Relaxed structures from a DFT study of atomic I adsorbed on Al/Ni-terminated NiAl(110) precovered with 7.5 Cl per nm²

They can include metastable forms and reference structures, such as a clean host or a free molecule. Learned potentials proposed many of the starting structures, and made any amorphous part.

A slab (Al32Cl7INi32), relaxed in rev-vdW-DF2 with the first 32 atoms held:
72
Lattice="9.9787 0 0 -3.3262 9.408 0 0 0 22.5" pbc="T T F"
Ni 0 0 6
Al 2.495 0 6
Ni 4.989 0 6
Al 7.484 0 6
Al -0.832 2.352 6
Ni 1.663 2.352 6
Al 4.158 2.352 6
Ni 6.652 2.352 6
Ni -1.663 4.704 6
Al 0.832 4.704 6
Ni 3.326 4.704 6
Al 5.821 4.704 6
Al -2.495 7.056 6
Ni 0 7.056 6
Al 2.495 7.056 6
Ni 4.989 7.056 6
Al 0.832 1.176 8.037
Ni 3.326 1.176 8.037
Al 5.821 1.176 8.037
Ni 8.316 1.176 8.037
Ni 0 3.528 8.037
Al 2.495 3.528 8.037
Ni 4.989 3.528 8.037
Al 7.484 3.528 8.037
Al -0.832 5.88 8.037
Ni 1.663 5.88 8.037
Al 4.158 5.88 8.037
Ni 6.653 5.88 8.037
Ni -1.663 8.232 8.037
Al 0.832 8.232 8.037
Ni 3.326 8.232 8.037
Al 5.821 8.232 8.037
Al 7.48 0.003 10.002
Al 4.156 2.359 10.014
Al 9.143 2.356 10.002
Al 0.83 4.705 10.007
Al 5.814 4.704 10.014
Al -2.493 7.057 10.009
Al 2.493 7.058 10.008
Al -0.83 9.406 10.009
Ni 9.967 0.009 10.15
Ni 1.661 2.33 10.131
Ni 6.637 2.363 10.13
Ni -1.655 4.703 10.138
Ni 3.312 4.714 10.111
Ni -0.011 7.063 10.142
Ni 5.009 7.065 10.131
Ni 1.668 9.402 10.139
Ni 3.278 1.211 11.902
Ni 8.35 1.153 11.884
Ni 4.992 3.527 11.936
Ni -0.046 3.562 11.892
Ni 1.715 5.844 11.909
Ni 6.604 5.916 11.902
Ni -1.615 8.199 11.9
Ni 3.28 8.265 11.893
Al 0.824 1.177 12.233
Al 5.806 1.192 12.193
Al 2.484 3.526 12.172
Al 7.465 3.539 12.192
Al -0.82 5.88 12.22
Al 4.157 5.891 12.172
Al 0.836 8.223 12.221
Al 5.817 8.239 12.234
Cl 4.177 0.47 13.994
Cl 7.428 1.811 13.972
Cl 0.731 2.86 13.994
Cl 7.604 5.319 13.994
Cl 0.861 6.453 14.006
Cl 4.205 7.775 13.995
Cl -2.492 8.822 14.001
I 4.231 4.067 14.414

A slab (Al32Cl7INi32), relaxed in rev-vdW-DF2 with the first 32 atoms held:
72
Lattice="9.9787 0 0 -3.3262 9.408 0 0 0 22.5" pbc="T T F"
Ni 0 0 6
Al 2.495 0 6
Ni 4.989 0 6
Al 7.484 0 6
Al -0.832 2.352 6
Ni 1.663 2.352 6
Al 4.158 2.352 6
Ni 6.652 2.352 6
Ni -1.663 4.704 6
Al 0.832 4.704 6
Ni 3.326 4.704 6
Al 5.821 4.704 6
Al -2.495 7.056 6
Ni 0 7.056 6
Al 2.495 7.056 6
Ni 4.989 7.056 6
Al 0.832 1.176 8.037
Ni 3.326 1.176 8.037
Al 5.821 1.176 8.037
Ni 8.316 1.176 8.037
Ni 0 3.528 8.037
Al 2.495 3.528 8.037
Ni 4.989 3.528 8.037
Al 7.484 3.528 8.037
Al -0.832 5.88 8.037
Ni 1.663 5.88 8.037
Al 4.158 5.88 8.037
Ni 6.653 5.88 8.037
Ni -1.663 8.232 8.037
Al 0.832 8.232 8.037
Ni 3.326 8.232 8.037
Al 5.821 8.232 8.037
Al 4.143 2.337 9.996
Al 9.14 2.353 10.02
Al 0.843 4.695 10.044
Al 5.815 4.696 9.998
Al -2.476 7.065 10
Al 2.498 7.051 10.026
Al -0.812 9.394 10.028
Al 4.172 9.405 9.984
Ni 0.036 0.029 10.137
Ni 5.011 -0.001 10.101
Ni 6.66 2.35 10.115
Ni 3.328 4.697 10.129
Ni 8.307 4.722 10.144
Ni 0.001 7.025 10.146
Ni 4.992 7.062 10.086
Ni 1.638 2.321 10.169
Ni 3.28 1.217 11.919
Ni 8.279 1.167 11.905
Ni 0.016 3.461 11.921
Ni 4.915 3.533 11.87
Ni 6.687 5.85 11.855
Ni 3.35 8.25 11.913
Ni -1.715 8.268 11.929
Ni 1.659 5.941 11.968
Al 5.79 1.195 12.142
Al 0.859 8.222 12.149
Al 5.85 8.21 12.089
Al 2.485 3.525 12.193
Al 7.48 3.522 12.212
Al 4.149 5.901 12.171
Al -0.825 5.862 12.256
Al 0.826 1.177 12.41
Cl 4.179 0.404 13.91
Cl 5.888 3.062 13.933
Cl 5.689 6.207 13.94
Cl -0.901 4.06 13.981
Cl 2.375 4.964 14.041
Cl -1.134 7.355 13.999
I 4.346 9.351 14.164
Cl 0.984 1.272 14.597
